Relaxed structures from a DFT study of interstitial O near the interface of HfO2/SiO2 on Si(001)

They can include metastable forms and reference structures, such as a clean host or a free molecule. Learned potentials proposed many of the starting structures, and made any amorphous part.

A periodic cell (H4Hf33O131Si122, charge -1, net moment 1 μB), relaxed in r2SCAN:
290
Lattice="10.8885 0 0 0 10.8885 0 1.0762 -0.3654 37.9438" pbc="T T T"
O 2.875 2.729 0.141
O 8.341 8.111 0.19
Si 9.48 9.273 0.236
Si 4.051 3.86 0.268
Si 2.025 7.054 0.347
Si 1.608 1.737 0.412
Si 4.131 9.391 0.408
Si 7.53 1.803 0.545
Si 7.217 6.975 0.484
Si 9.208 3.585 0.592
Si 0.27 8.159 1.522
Si 2.853 0.056 1.605
Si 5.702 2.792 1.64
Si 8.512 0.028 1.696
Si 3.053 5.473 1.702
Si 5.661 8.204 1.741
Si 8.334 5.391 1.786
Si 0.127 2.774 1.852
Si 4.305 1.384 2.966
Si 9.818 6.803 2.983
Si 1.56 9.534 2.992
Si 7.069 9.582 3.04
Si 1.595 4.167 3.065
Si 4.37 6.807 3.121
Si 9.811 1.299 3.188
Si 6.959 4.108 3.154
Si 5.667 0.037 4.381
Si 2.968 2.747 4.372
Si 8.384 2.712 4.443
Si 0.251 5.502 4.434
Si 2.947 8.196 4.385
Si 8.443 8.176 4.364
Si 0.293 -0.044 4.489
Si 5.68 5.475 4.531
Si 1.648 1.379 5.787
Si 7.02 1.367 5.79
Si 4.293 4.086 5.805
Si 9.776 4.101 5.775
Si 7.1 6.844 5.803
Si 1.608 6.851 5.787
Si 4.327 9.549 5.764
Si 9.777 9.504 5.798
Si 8.407 0.001 7.123
Si 0.262 2.74 7.136
Si 2.954 5.477 7.142
Si 5.709 8.2 7.142
Si 2.998 0.028 7.165
Si 5.682 2.739 7.151
Si 8.439 5.461 7.169
Si 0.249 8.168 7.173
Si 4.361 1.387 8.54
Si 9.766 1.372 8.481
Si 1.612 4.12 8.51
Si 7.055 4.089 8.512
Si 4.348 6.811 8.497
Si 1.62 9.537 8.508
Si 7.079 9.547 8.522
Si 9.792 6.816 8.555
Si 11.109 -0.004 9.837
Si 5.754 0.038 9.885
Si 8.41 2.717 9.873
Si 3.007 2.792 9.865
Si 11.146 5.448 9.906
Si 5.706 5.453 9.877
Si 3.008 8.184 9.861
Si 8.419 8.18 9.911
Si 1.606 1.389 11.104
Si 9.745 4.087 11.237
Si 1.645 6.827 11.228
Si 4.417 9.537 11.202
Si 7.09 1.372 11.315
Si 4.389 4.109 11.298
Si 7.051 6.798 11.264
Si 9.761 9.565 11.283
Si 3.029 0.085 12.405
Si 11.119 2.663 12.493
Si 8.389 5.431 12.641
Si 3.03 5.52 12.618
Si 5.747 8.194 12.647
Si 11.175 8.201 12.574
Si 8.399 -0.009 12.74
Si 5.757 2.741 12.703
Si 1.622 4.041 13.752
Si 1.732 9.623 13.758
Si 4.346 1.299 13.931
Si 9.805 6.844 13.917
Si 9.832 1.358 14.015
Si 4.318 6.929 14.053
Si 7.092 4.075 14.152
Si 7.071 9.491 14.181
Si 2.733 2.513 15.109
Si 11.033 5.243 15.056
Si 0.631 0.208 15.182
Si 3.332 8.768 15.234
Si 5.918 5.788 15.325
Si 5.152 10.397 15.26
Si 8.843 2.973 15.404
Si 8.335 7.857 15.476
O 1.658 1.398 15.636
O 9.909 4.191 15.637
O 7.143 6.782 15.75
H 0.964 5.894 16.098
O 3.267 3.275 16.435
O 11.26 10.244 16.555
H 5.421 -0.039 16.655
O 2.527 8.623 16.684
O 8.53 2.236 16.819
O 5.171 5.509 16.752
O 9.015 8.088 16.957
Si 1.36 9.395 17.542
O 6.665 3.605 17.637
O 10.265 5.954 17.941
Si 2.872 3.484 17.997
Si 5.552 4.658 18.065
O 10.574 3.221 18.179
O 1.739 4.625 18.157
Si 9.902 7.506 18.206
Si 7.892 2.721 18.257
O 11.288 8.345 18.306
O 2.547 2.06 18.645
Si 11.056 4.688 18.627
O 2.121 10.347 18.602
O 4.216 4.033 18.694
O 7.13 1.446 18.928
O 6.2 5.539 19.256
O 8.767 3.485 19.384
Si 2.055 0.803 19.513
O 9.069 7.619 19.618
O 11.399 1.08 19.884
O 6.539 10.014 19.997
Si 7.374 0.519 20.219
O 10.983 4.974 20.215
O 8.987 0.277 20.32
Si 6.259 5.246 20.832
O 2.928 0.624 20.858
Si 10.263 0.99 20.986
Si 9.211 7.918 21.211
O 5.175 4.162 21.374
Hf 5.883 8.796 21.369
Hf 9.692 4.417 21.511
O 7.686 4.853 21.469
O 6.035 6.698 21.5
O 10.29 8.992 21.535
O 6.987 1.167 21.645
O 3.161 5.785 21.64
O 9.956 2.405 21.807
O 3.984 8.306 21.873
O 7.792 8.4 21.948
O 2.771 3.158 22.145
O 9.436 6.557 22.138
Si 3.797 4.39 22.171
O 1.419 7.685 22.17
O 10.844 0.271 22.327
Si 2.898 7.208 22.355
O 5.261 10.314 22.592
Hf 3.095 1.037 22.774
O 11.114 4.658 23.05
Hf 11.471 9.268 23.112
Hf 7.503 6.495 23.173
O 2.467 9.984 23.282
Hf 6.483 0.855 23.541
O 4.824 1.993 23.59
O 1.497 1.797 23.665
O 3.74 4.628 23.824
O 6.326 4.974 23.83
Hf 10.329 1.58 23.889
O 8.302 1.981 23.977
O 8.735 4.835 23.995
O 3.239 7.228 24.029
O 5.786 7.61 23.964
Hf 1.742 3.818 24.104
Hf 4.34 9.188 24.118
Hf 10.314 6.038 24.563
O 11.324 7.879 24.644
O 10.552 -0.23 24.725
O 8.571 7.403 24.675
O 6.147 10.136 24.876
Hf 7.414 3.614 24.991
Hf 4.95 5.958 24.962
O 3.652 0.331 25.051
O 10.929 3.046 25.244
O 1.27 5.505 25.308
O 6.492 1.663 25.55
Hf 4.456 2.22 25.717
O 2.62 3.012 25.852
O 5.491 4.022 25.962
Hf 2.024 7.314 25.958
O 3.615 8.755 26.014
O 6.583 6.297 26.317
O 3.628 6.019 26.472
O 9.728 6.032 26.5
O 8.528 9.758 26.467
Hf 6.759 -0.237 26.729
Hf 8.226 7.564 26.669
O 1.204 9.129 26.848
Hf 10.442 10.418 26.754
O 1.388 0.771 26.855
O 7.907 3.762 26.896
Hf 2.953 10.471 26.884
O 9.851 1.447 27.048
Hf 0.863 2.707 27.115
O 4.597 0.913 27.355
O 6.402 8.844 27.538
Hf 6.423 4.918 27.871
O 1.789 6.861 28.019
O 9.904 7.962 27.952
O 7.191 1.136 28.182
O 10.32 3.928 28.158
O 2.171 3.787 28.285
Hf 8.799 2.515 28.355
O 4.818 3.68 28.484
Hf 3.286 5.483 28.452
O 7.973 6.164 28.489
Hf 9.908 5.888 28.647
O 5.131 6.407 28.819
O 2.714 9.688 28.841
Hf 11.642 8.524 28.94
O 10.546 10.335 28.863
Hf 5.522 1.875 29.192
O 0.86 1.879 29.354
O 7.222 3.476 29.397
Hf 5.7 8.339 29.361
O 5.328 10.488 29.659
O 3.653 1.5 29.902
O 10.962 6.964 30.083
Hf 2.301 2.984 30.171
O 9.205 1.877 30.253
O 2.806 5.137 30.351
O 7.314 8.209 30.355
Hf 3.516 10.352 30.503
Hf 10.832 0.499 30.561
O 9.481 4.638 30.737
O 4.345 8.471 30.881
O 0.887 9.367 30.86
O 5.802 2.483 31.234
Hf 7.872 3.248 31.368
O 1.879 0.853 31.613
O 1.015 3.683 31.652
Si 10.529 4.496 31.943
Si 7.654 8.421 31.919
O 3.472 3.409 32.038
O 7.028 4.931 32.078
Hf 11.108 7.871 32.098
O 2.344 7.219 32.245
O 9.117 7.87 32.193
O 9.83 0.092 32.266
O 7.403 9.969 32.299
Hf 2.46 5.193 32.433
Si 4.781 2.607 32.501
O 7.773 1.726 32.634
O 11.186 5.82 32.588
O 3.168 9.846 32.698
O 6.457 7.601 32.753
Si 8.36 0.257 32.908
O 4.193 1.141 32.904
O 4.684 5.952 32.941
Hf 4.01 7.959 32.932
Si 2.69 0.479 32.99
O 9.741 3.594 33.077
Si 6.334 5.948 33.087
O 5.398 3.319 33.838
O 11.163 8.707 33.907
O 1.886 0.778 34.328
O 2.39 5.208 34.405
O 8.223 0.07 34.537
O 7.151 5.849 34.505
Si 9.957 3.445 34.726
O 3.375 7.631 34.804
O 11.481 2.887 35.088
O 9.227 7.472 35.24
O 3.457 2.548 35.342
O 8.767 2.514 35.267
O 9.605 4.917 35.289
Si 10.729 8.138 35.341
Si 1.929 1.958 35.447
Si 5.085 2.803 35.364
Si 2.411 6.462 35.422
O 6.173 1.578 35.523
Si 8.453 6.066 35.464
Si 7.786 1.247 35.551
O 11.792 6.983 35.735
O 5.426 3.813 36.606
O 10.79 9.23 36.582
O 1.855 1.271 36.919
O 2.861 5.902 36.888
O 7.845 6.006 36.975
O 8.14 0.784 37.055
H 5.861 9.601 37.147
H 10.781 3.656 37.216
O 4.132 7.886 37.868

A periodic cell (H4Hf33O131Si122, charge -1, net moment 1 μB), relaxed in r2SCAN:
290
Lattice="10.8885 0 0 0 10.8885 0 1.0762 -0.3654 37.9438" pbc="T T T"
O 2.908 2.726 0.188
Si 4.081 3.859 0.247
O 8.372 8.109 0.234
Si 9.511 9.267 0.211
Si 2.053 7.036 0.309
Si 1.639 1.728 0.393
Si 4.166 9.38 0.373
Si 7.561 1.794 0.512
Si 7.246 6.964 0.463
Si 9.244 3.574 0.565
Si 0.302 8.143 1.503
Si 2.889 0.043 1.581
Si 5.735 2.782 1.623
Si 8.54 0.02 1.679
Si 3.076 5.463 1.691
Si 5.688 8.194 1.722
Si 0.15 2.759 1.84
Si 8.366 5.373 1.766
Si 4.337 1.369 2.933
Si 1.622 4.149 3.035
Si 9.848 6.785 2.951
Si 1.591 9.518 2.958
Si 7.098 9.568 3.009
Si 6.988 4.094 3.128
Si 4.396 6.797 3.092
Si 9.836 1.283 3.165
Si 2.993 2.725 4.344
Si 8.469 8.154 4.334
Si 5.694 0.019 4.352
Si 8.408 2.695 4.418
Si 0.273 5.479 4.409
Si 2.971 8.181 4.359
Si 5.702 5.457 4.502
Si 0.319 10.822 4.459
Si 1.671 1.355 5.75
Si 9.8 4.076 5.741
Si 1.633 6.827 5.747
Si 4.353 9.53 5.726
Si 7.045 1.346 5.752
Si 4.317 4.065 5.767
Si 7.123 6.821 5.765
Si 9.803 9.479 5.759
Si 3.019 0.001 7.128
Si 8.43 -0.024 7.084
Si 0.281 2.709 7.102
Si 5.702 2.713 7.111
Si 8.458 5.431 7.131
Si 2.976 5.453 7.107
Si 0.273 8.139 7.134
Si 5.73 8.175 7.106
Si 9.788 1.336 8.442
Si 4.383 1.359 8.49
Si 1.631 4.092 8.46
Si 7.071 4.06 8.465
Si 4.368 6.788 8.457
Si 9.814 6.782 8.502
Si 1.645 9.504 8.462
Si 7.099 9.523 8.472
Si 11.132 -0.05 9.798
Si 5.765 0.003 9.84
Si 8.418 2.68 9.825
Si 3.026 2.763 9.81
Si 5.723 5.424 9.834
Si 8.441 8.147 9.848
Si 3.025 8.156 9.829
Si 11.165 5.415 9.859
Si 1.639 1.348 11.036
Si 4.394 4.081 11.242
Si 9.755 4.051 11.17
Si 1.662 6.788 11.182
Si 7.071 6.784 11.194
Si 4.436 9.506 11.166
Si 9.787 9.499 11.23
Si 7.099 1.332 11.259
Si 3.048 0.062 12.375
Si 11.137 2.615 12.408
Si 5.755 2.711 12.639
Si 8.409 5.42 12.566
Si 3.042 5.487 12.58
Si 11.188 8.131 12.554
Si 5.767 8.152 12.606
Si 8.409 -0.079 12.655
Si 1.612 4 13.668
Si 1.757 9.567 13.699
Si 4.362 1.288 13.903
Si 9.858 1.273 13.885
Si 9.823 6.758 13.908
Si 7.076 4.095 14.029
Si 4.335 6.896 14.011
Si 7.104 9.442 14.122
Si 0.631 0.125 15.133
Si 2.695 2.484 15.055
Si 11.034 5.124 15.062
Si 8.793 2.902 15.17
Si 3.4 8.778 15.177
Si 5.215 10.392 15.202
Si 5.897 5.746 15.336
Si 8.342 7.794 15.445
O 1.632 1.343 15.534
O 9.947 3.994 15.596
O 7.132 6.74 15.716
H 1.002 5.74 16.093
O 3.095 3.291 16.387
O 8.22 2.117 16.465
O 11.286 10.168 16.502
H 5.483 -0.072 16.604
O 2.666 8.711 16.644
O 5.109 5.464 16.719
O 9.05 8.033 16.89
Si 1.396 9.31 17.5
O 6.543 3.625 17.686
O 10.129 5.764 17.729
Si 7.848 2.692 17.958
Si 2.627 3.318 17.959
O 0.543 8.05 18.004
O 1.107 3.913 18.051
Si 5.362 4.652 18.116
Si 9.98 7.342 18.069
O 9.231 3.412 18.439
O 2.641 1.82 18.513
O 3.889 4.137 18.596
Si 10.521 4.424 18.596
O 1.947 10.217 18.689
O 7.301 1.538 18.894
O 6.012 5.547 19.276
Si 1.99 0.735 19.532
O 9.356 7.468 19.528
O 11.345 1.208 19.808
O 10.658 4.79 20.133
O 6.5 10.236 20.11
Si 7.349 0.722 20.316
O 8.95 0.425 20.441
O 2.822 0.628 20.873
Si 6.253 5.34 20.879
Si 10.287 1.069 21.023
Si 9.426 7.84 21.116
O 7.784 4.965 21.309
O 5.227 4.183 21.393
O 10.377 9.043 21.405
O 7.893 8.038 21.543
O 6.836 1.603 21.551
O 5.958 6.715 21.632
O 3.256 5.878 21.659
Hf 6.134 9.07 21.652
O 10.014 2.499 21.804
Hf 9.752 4.509 21.852
O 4.152 8.451 22.05
O 1.573 7.803 22.119
O 2.827 3.234 22.157
Si 3.858 4.461 22.198
O 9.697 6.621 22.218
O 10.907 0.328 22.316
Si 3.048 7.314 22.381
O 4.926 -0.211 22.67
Hf 3.196 1.076 22.786
O 7.372 10.096 22.814
O 11.307 4.778 23.112
Hf 7.574 6.591 23.133
Hf 11.5 9.294 23.075
Hf 6.602 0.871 23.444
O 2.413 10.066 23.355
O 1.547 1.875 23.7
O 4.811 2.133 23.692
O 3.812 4.716 23.847
Hf 10.418 1.594 23.938
O 8.852 4.857 23.878
O 6.444 5.05 23.853
O 8.415 2.085 23.954
O 5.906 7.7 24.013
O 3.304 7.284 24.074
Hf 1.867 3.848 24.175
Hf 4.305 9.319 24.153
Hf 10.401 6.094 24.612
O 11.404 7.899 24.625
O 10.621 -0.211 24.741
O 8.643 7.428 24.676
Hf 7.478 3.634 24.988
Hf 5.044 6.052 24.959
O 5.931 10.229 25.032
O 3.55 0.435 25.11
O 10.974 3.123 25.267
O 1.328 5.544 25.414
O 6.607 1.712 25.537
Hf 4.539 2.261 25.689
O 2.689 3.064 25.922
O 5.57 4.079 25.98
Hf 2.088 7.372 25.976
O 3.617 8.829 26.062
O 6.631 6.36 26.351
O 8.55 9.802 26.422
O 3.718 6.092 26.495
O 9.746 6.063 26.52
Hf 6.767 -0.184 26.726
Hf 8.248 7.637 26.662
Hf 10.454 10.457 26.756
O 1.382 0.828 26.924
O 7.969 3.811 26.9
O 1.212 9.176 26.87
Hf 2.976 10.556 26.897
O 9.862 1.494 27.029
Hf 0.893 2.768 27.117
O 4.679 0.929 27.372
O 6.505 8.864 27.58
Hf 6.455 4.953 27.858
O 9.927 8.009 27.954
O 1.843 6.918 28.052
O 7.226 1.176 28.215
O 10.347 3.963 28.194
Hf 8.823 2.546 28.346
O 2.183 3.846 28.321
Hf 3.325 5.529 28.442
O 4.841 3.715 28.492
O 7.999 6.189 28.52
Hf 9.923 5.927 28.629
O 5.169 6.434 28.847
Hf 11.665 8.569 28.937
O 2.714 9.727 28.875
O 10.552 10.378 28.881
Hf 5.546 1.91 29.165
O 0.883 1.921 29.4
O 7.242 3.508 29.401
Hf 5.758 8.355 29.362
O 5.358 10.487 29.668
O 3.685 1.518 29.914
O 10.972 7.001 30.098
Hf 2.344 3.013 30.168
O 9.217 1.902 30.27
O 2.864 5.177 30.372
O 7.358 8.219 30.386
Hf 3.556 10.368 30.502
Hf 10.853 0.533 30.562
O 9.493 4.645 30.787
O 4.385 8.481 30.904
O 0.894 9.396 30.878
O 5.833 2.491 31.243
Hf 7.894 3.261 31.346
O 1.919 0.865 31.635
O 1.055 3.714 31.661
Si 7.681 8.449 31.942
Si 10.562 4.506 31.964
O 3.501 3.427 32.058
O 7.056 4.946 32.091
Hf 11.124 7.883 32.068
O 9.86 0.125 32.288
O 2.362 7.247 32.263
O 9.138 7.902 32.255
O 7.421 10 32.313
Hf 2.486 5.217 32.405
Si 4.812 2.623 32.497
O 11.209 5.837 32.608
O 7.801 1.766 32.68
O 3.219 9.864 32.733
O 6.485 7.626 32.784
Si 8.386 0.289 32.904
Hf 4.043 7.978 32.912
Si 2.731 0.494 32.996
O 4.228 1.174 32.958
O 4.714 5.969 32.956
O 9.808 3.592 33.119
Si 6.36 5.969 33.083
O 5.429 3.342 33.844
O 11.213 8.712 33.913
O 1.921 0.789 34.342
O 2.411 5.203 34.405
O 8.257 0.077 34.543
O 7.183 5.857 34.512
Si 10.001 3.452 34.745
O 3.416 7.638 34.827
O 11.519 2.9 35.146
O 8.821 2.521 35.327
Si 5.117 2.814 35.347
O 9.64 4.918 35.331
O 9.268 7.475 35.275
Si 10.776 8.134 35.323
Si 1.966 1.968 35.443
O 3.494 2.557 35.393
Si 8.487 6.068 35.449
Si 2.446 6.464 35.394
Si 7.82 1.257 35.536
O 6.209 1.6 35.549
O 11.837 6.996 35.777
O 5.454 3.823 36.611
O 10.816 9.235 36.581
O 1.887 1.263 36.924
O 2.893 5.876 36.876
O 7.866 6.009 36.972
O 8.152 0.762 37.052
H 5.896 9.584 37.112
H 10.849 3.672 37.216
O 4.162 7.873 37.875

A periodic cell (H4Hf33O131Si122), relaxed in r2SCAN:
290
Lattice="10.8885 0 0 0 10.8885 0 1.0762 -0.3654 37.9438" pbc="T T T"
O 2.871 2.757 0.125
O 8.336 8.138 0.177
Si 9.481 9.293 0.239
Si 4.053 3.881 0.263
Si 1.611 1.759 0.407
Si 2.026 7.075 0.358
Si 4.124 9.414 0.395
Si 7.534 1.825 0.55
Si 7.22 6.995 0.48
Si 9.207 3.609 0.584
Si 0.267 8.18 1.522
Si 2.853 0.081 1.596
Si 5.699 2.814 1.633
Si 8.513 0.051 1.696
Si 3.057 5.495 1.702
Si 5.657 8.228 1.724
Si 0.126 2.8 1.839
Si 8.336 5.415 1.78
Si 4.298 1.412 2.958
Si 9.812 6.829 2.98
Si 1.555 9.564 2.982
Si 7.06 9.608 3.028
Si 6.953 4.137 3.142
Si 1.589 4.194 3.054
Si 4.369 6.838 3.112
Si 9.81 1.329 3.178
Si 5.66 0.066 4.368
Si 8.377 2.743 4.426
Si 2.96 2.777 4.361
Si 0.246 5.529 4.425
Si 2.941 8.226 4.371
Si 8.434 8.206 4.353
Si 0.288 -0.012 4.478
Si 5.677 5.506 4.519
Si 4.315 9.583 5.749
Si 1.638 1.413 5.775
Si 7.01 1.402 5.771
Si 4.283 4.121 5.789
Si 9.765 4.132 5.76
Si 1.598 6.885 5.771
Si 7.09 6.877 5.791
Si 9.765 9.54 5.781
Si 8.396 0.041 7.104
Si 2.985 0.062 7.147
Si 0.249 2.773 7.12
Si 5.67 2.774 7.13
Si 2.945 5.516 7.123
Si 5.696 8.235 7.125
Si 8.429 5.494 7.151
Si 0.238 8.204 7.152
Si 4.346 1.425 8.516
Si 9.752 1.408 8.467
Si 7.037 4.129 8.489
Si 1.597 4.162 8.482
Si 4.33 6.855 8.484
Si 9.777 6.855 8.53
Si 1.604 9.574 8.489
Si 7.061 9.592 8.495
Si 11.092 0.026 9.82
Si 2.989 2.834 9.832
Si 8.39 2.761 9.848
Si 2.991 8.232 9.849
Si 5.732 0.075 9.861
Si 5.688 5.495 9.855
Si 11.14 5.497 9.877
Si 8.399 8.225 9.875
Si 1.596 1.428 11.069
Si 9.729 4.143 11.193
Si 1.629 6.875 11.214
Si 7.023 6.864 11.228
Si 4.395 9.587 11.195
Si 7.064 1.414 11.28
Si 4.359 4.155 11.268
Si 9.739 9.588 11.261
Si 3.014 0.145 12.397
Si 11.102 2.711 12.431
Si 8.386 5.519 12.58
Si 3.017 5.574 12.602
Si 5.715 8.234 12.64
Si 11.151 8.232 12.571
Si 8.362 0.017 12.691
Si 5.72 2.783 12.66
Si 1.592 4.09 13.698
Si 1.704 9.675 13.734
Si 4.324 1.365 13.939
Si 9.8 1.399 13.922
Si 9.781 6.88 13.936
Si 7.057 4.179 14.033
Si 4.291 6.974 14.071
Si 7.035 9.544 14.16
Si 10.986 5.221 15.037
Si 0.592 0.281 15.124
Si 2.687 2.587 15.082
Si 8.742 3.017 15.225
Si 3.28 8.823 15.234
Si 5.924 5.834 15.316
Si 5.116 10.445 15.255
Si 8.301 7.933 15.469
O 1.605 1.475 15.598
O 9.895 4.12 15.632
O 7.128 6.842 15.768
H 0.91 5.834 16.106
O 3.127 3.36 16.448
O 8.163 2.208 16.535
O 11.217 10.367 16.527
H 5.394 -0.004 16.653
O 5.24 5.444 16.739
O 2.438 8.689 16.676
O 8.965 8.223 16.957
Si 1.319 9.537 17.524
O 6.13 3.237 17.797
Si 7.509 2.424 17.991
Si 2.633 3.508 17.983
O 10.427 6.252 17.992
O 1.132 4.126 18.053
Si 5.319 4.603 18.099
O 9.178 4.197 18.199
Si 9.854 7.742 18.235
O 11.188 8.635 18.39
O 3.8 4.425 18.645
Si 10.67 4.801 18.641
O 2.139 10.459 18.561
O 2.708 2.096 18.728
O 7.12 1.113 18.817
O 8.697 3.056 18.978
O 6.171 5.344 19.254
Si 2.098 0.856 19.541
O 8.989 7.771 19.633
O 11.436 1.235 19.87
O 6.649 9.844 20.042
Si 7.441 0.373 20.218
O 10.757 4.796 20.232
O 9.07 0.276 20.338
Si 6.384 5.099 20.834
O 2.917 0.586 20.898
Si 10.337 1.011 21.011
Si 9.173 7.973 21.237
O 7.798 4.521 21.313
O 5.223 4.109 21.415
Hf 5.933 8.689 21.422
O 6.302 6.598 21.47
O 7.01 1.093 21.594
O 10.322 8.96 21.592
O 3.191 5.721 21.683
Hf 9.742 4.435 21.832
O 10.012 2.4 21.866
O 4.041 8.199 21.864
O 9.341 6.554 22.067
O 7.833 8.482 22.103
O 2.814 3.111 22.2
Si 3.848 4.337 22.205
O 1.462 7.641 22.197
O 10.963 0.26 22.315
Si 2.936 7.148 22.39
O 5.287 10.263 22.6
Hf 3.138 0.995 22.809
Hf 11.523 9.218 23.143
O 11.283 4.78 23.156
Hf 7.583 6.556 23.288
O 2.526 9.925 23.307
Hf 6.54 0.806 23.517
O 4.888 1.944 23.591
O 1.559 1.765 23.737
O 6.442 4.969 23.835
Hf 10.403 1.512 23.934
O 3.819 4.578 23.86
O 8.37 1.942 23.966
O 8.855 4.819 23.953
O 5.84 7.591 23.952
O 3.301 7.187 24.062
Hf 1.825 3.782 24.186
Hf 4.382 9.174 24.151
Hf 10.408 6.001 24.741
O 11.414 7.808 24.689
O 10.602 10.581 24.729
O 8.678 7.389 24.771
O 6.199 10.112 24.884
Hf 7.482 3.566 24.998
Hf 5.018 5.913 24.977
O 3.699 0.303 25.059
O 10.973 3.038 25.257
O 6.565 1.636 25.54
O 1.354 5.449 25.477
Hf 4.529 2.18 25.726
O 2.697 2.973 25.905
O 5.568 3.986 25.937
Hf 2.125 7.288 26.018
O 3.693 8.744 26.055
O 6.651 6.272 26.322
O 3.736 5.994 26.505
O 8.583 9.738 26.507
O 9.762 5.973 26.611
Hf 6.805 10.623 26.745
Hf 8.271 7.559 26.771
Hf 10.498 10.398 26.79
O 1.429 0.751 26.85
O 7.971 3.737 26.892
O 1.258 9.101 26.873
Hf 2.995 10.454 26.916
O 9.896 1.428 27.037
Hf 0.911 2.691 27.161
O 4.667 0.872 27.353
O 6.472 8.804 27.557
Hf 6.479 4.894 27.879
O 9.948 7.924 28.017
O 1.923 6.883 28.076
O 7.241 1.112 28.186
O 10.362 3.895 28.2
O 2.213 3.773 28.319
Hf 8.847 2.478 28.373
O 4.879 3.65 28.455
Hf 3.358 5.451 28.493
O 7.993 6.154 28.537
Hf 9.926 5.838 28.751
O 5.201 6.371 28.847
O 2.746 9.706 28.872
O 10.591 10.315 28.872
Hf 11.695 8.493 28.977
Hf 5.575 1.857 29.203
O 0.903 1.849 29.346
O 7.275 3.455 29.397
Hf 5.747 8.31 29.386
O 5.388 10.473 29.663
O 3.704 1.491 29.896
O 11.042 6.92 30.112
Hf 2.334 2.955 30.201
O 9.253 1.866 30.268
O 2.884 5.094 30.381
O 7.363 8.195 30.369
Hf 3.585 10.349 30.523
Hf 10.875 0.474 30.583
O 9.516 4.653 30.736
O 4.385 8.457 30.885
O 0.895 9.347 30.883
O 5.83 2.489 31.233
Hf 7.905 3.233 31.389
O 1.92 0.845 31.606
O 1.033 3.674 31.652
Si 7.693 8.395 31.938
Si 10.556 4.492 31.954
O 3.481 3.366 32.073
O 7.056 4.918 32.075
Hf 11.146 7.853 32.136
O 9.154 7.833 32.201
O 9.861 0.086 32.277
O 2.378 7.197 32.252
O 7.444 9.942 32.316
Si 4.812 2.584 32.51
Hf 2.495 5.171 32.462
O 7.787 1.699 32.626
O 11.217 5.801 32.62
O 3.187 9.825 32.695
O 6.482 7.58 32.754
Si 8.389 0.24 32.923
O 4.241 1.101 32.88
O 4.709 5.931 32.947
Si 2.725 0.463 32.993
Hf 4.04 7.94 32.951
O 9.739 3.585 33.061
Si 6.36 5.927 33.093
O 5.431 3.302 33.837
O 11.188 8.715 33.92
O 1.913 0.772 34.319
O 2.419 5.2 34.425
O 8.245 0.065 34.548
O 7.176 5.832 34.505
Si 9.968 3.438 34.721
O 3.398 7.62 34.809
O 11.494 2.88 35.06
O 9.248 7.471 35.233
O 3.476 2.542 35.32
O 8.771 2.514 35.253
O 9.628 4.915 35.273
Si 1.945 1.958 35.438
Si 5.103 2.799 35.369
Si 2.428 6.458 35.439
Si 10.745 8.143 35.354
O 6.185 1.57 35.528
Si 8.477 6.063 35.466
Si 7.799 1.244 35.559
O 11.809 6.984 35.732
O 5.438 3.822 36.597
O 10.805 9.24 36.583
O 1.862 1.282 36.909
O 2.87 5.905 36.904
O 7.865 6.008 36.971
O 8.157 0.792 37.06
H 5.848 9.621 37.128
H 10.773 3.671 37.201
O 4.12 7.912 37.86
